Relaxed crystal structures

Ag3TaS4 (P-43m), relaxed in r2SCAN:
{"group": "P-43m", "cell": {"a": 6.082}, "sites": [["Ag", "3c", 0, 0.5, 0.5], ["Ta", "1b", 0.5, 0.5, 0.5], ["S", "4e", 0.2791, 0.2791, 0.2791]]}

PdTa2S6 (C2/m), relaxed in r2SCAN:
{"group": "C2/m", "cell": {"a": 12.432, "b": 3.292, "c": 10.211, "beta": 117.58}, "sites": [["Pd", "2a", 0, 0, 0], ["Ta", "4i", 0.1839, 0.5, 0.2948], ["S", "4i", 0.2119, 0, 0.1306], ["S", "4i", 0.0172, 0, 0.2389], ["S", "4i", 0.3354, 0, 0.461]]}

HgTaS3 (Cmcm), relaxed in r2SCAN:
{"group": "Cmcm", "cell": {"a": 3.332, "b": 15.695, "c": 7.85}, "sites": [["Hg", "4a", 0, 0, 0], ["Ta", "4c", 0, 0.2624, 0.25], ["S", "4c", 0, 0.8801, 0.25], ["S", "8f", 0, 0.68, 0.0751]]}

LiTaS3 (Cmcm), relaxed in r2SCAN:
{"group": "Cmcm", "cell": {"a": 3.398, "b": 12.83, "c": 7.892}, "sites": [["Li", "4a", 0, 0, 0], ["Ta", "4c", 0, 0.26, 0.25], ["S", "4c", 0, 0.902, 0.25], ["S", "8f", 0, 0.6632, 0.0691]]}

NaTaS3 (Cmcm), relaxed in r2SCAN:
{"group": "Cmcm", "cell": {"a": 3.412, "b": 14.242, "c": 8.009}, "sites": [["Na", "4a", 0, 0, 0], ["Ta", "4c", 0, 0.2575, 0.25], ["S", "4c", 0, 0.8834, 0.25], ["S", "8f", 0, 0.6715, 0.0705]]}

MgTaS3 (Cmcm), relaxed in PBE:
{"group": "Cmcm", "cell": {"a": 3.365, "b": 12.67, "c": 8.269}, "sites": [["Mg", "4a", 0, 0, 0], ["Ta", "4c", 0, 0.2561, 0.25], ["S", "4c", 0, 0.9005, 0.25], ["S", "8f", 0, 0.6564, 0.0661]]}

MgTa2S6 (C2/m), relaxed in r2SCAN:
{"group": "C2/m", "cell": {"a": 12.383, "b": 3.397, "c": 7.822, "beta": 93.41}, "sites": [["Mg", "2a", 0, 0, 0], ["Ta", "4i", 0.2661, 0, 0.2568], ["S", "4i", 0.914, 0, 0.2773], ["S", "4i", 0.6601, 0, 0.0561], ["S", "4i", 0.6635, 0, 0.4172]]}

LiTaS3 (Cmcm), relaxed in r2SCAN:
{"group": "Cmcm", "cell": {"a": 3.394, "b": 13.636, "c": 7.828}, "sites": [["Li", "4c", 0, 0.5244, 0.25], ["Ta", "4c", 0, 0.2657, 0.25], ["S", "4c", 0, 0.9004, 0.25], ["S", "8f", 0, 0.6719, 0.0725]]}

PtTa2S6 (C2/m), relaxed in r2SCAN:
{"group": "C2/m", "cell": {"a": 12.479, "b": 3.289, "c": 10.2, "beta": 117.84}, "sites": [["Pt", "2a", 0, 0, 0], ["Ta", "4i", 0.1825, 0.5, 0.2939], ["S", "4i", 0.2115, 0, 0.1304], ["S", "4i", 0.016, 0, 0.2381], ["S", "4i", 0.3346, 0, 0.4603]]}

NiTa2S6 (C2/m), relaxed in r2SCAN:
{"group": "C2/m", "cell": {"a": 12.507, "b": 3.291, "c": 10.128, "beta": 119.79}, "sites": [["Ni", "2a", 0, 0, 0], ["Ta", "4i", 0.1814, 0.5, 0.2906], ["S", "4i", 0.2018, 0, 0.1213], ["S", "4i", 0.0123, 0, 0.2243], ["S", "4i", 0.3369, 0, 0.4639]]}
